Relaxed crystal structures

Y2ON (I41/amd), relaxed in r2SCAN:
{"group": "I4_1/amd", "origin": 2, "cell": {"a": 4.837, "c": 9.701}, "sites": [["Y", "8e", 0, 0.25, 0.1202], ["N", "4a", 0, 0.75, 0.125], ["O", "4b", 0, 0.25, 0.375]]}

Y2CH (I41/amd), relaxed in r2SCAN:
{"group": "I4_1/amd", "origin": 2, "cell": {"a": 4.981, "c": 10.634}, "sites": [["Y", "8e", 0, 0.25, 0.1065], ["C", "4a", 0, 0.75, 0.125], ["H", "4b", 0, 0.25, 0.375]]}

Y2CO (I41/amd), relaxed in r2SCAN:
{"group": "I4_1/amd", "origin": 2, "cell": {"a": 4.943, "c": 9.981}, "sites": [["Y", "8e", 0, 0.25, 0.1214], ["C", "4a", 0, 0.75, 0.125], ["O", "4b", 0, 0.25, 0.375]]}

CeYN2 (I41/amd), relaxed in r2SCAN:
{"group": "I4_1/amd", "origin": 2, "cell": {"a": 4.989, "c": 9.977}, "sites": [["N", "8e", 0, 0.25, 0.1234], ["Y", "4a", 0, 0.75, 0.125], ["Ce", "4b", 0, 0.25, 0.375]]}

Y2ON (P-6m2), relaxed in r2SCAN:
{"group": "P-6m2", "cell": {"a": 3.992, "c": 4.85}, "sites": [["Y", "1a", 0, 0, 0], ["Y", "1d", "1/3", "2/3", 0.5], ["O", "1b", 0, 0, 0.5], ["N", "1c", "1/3", "2/3", 0]]}

YN (P63/mmc), no spin, relaxed in r2SCAN:
{"group": "P6_3/mmc", "cell": {"a": 4.018, "c": 4.905}, "sites": [["Y", "2c", "1/3", "2/3", 0.25], ["N", "2d", "1/3", "2/3", 0.75]]}
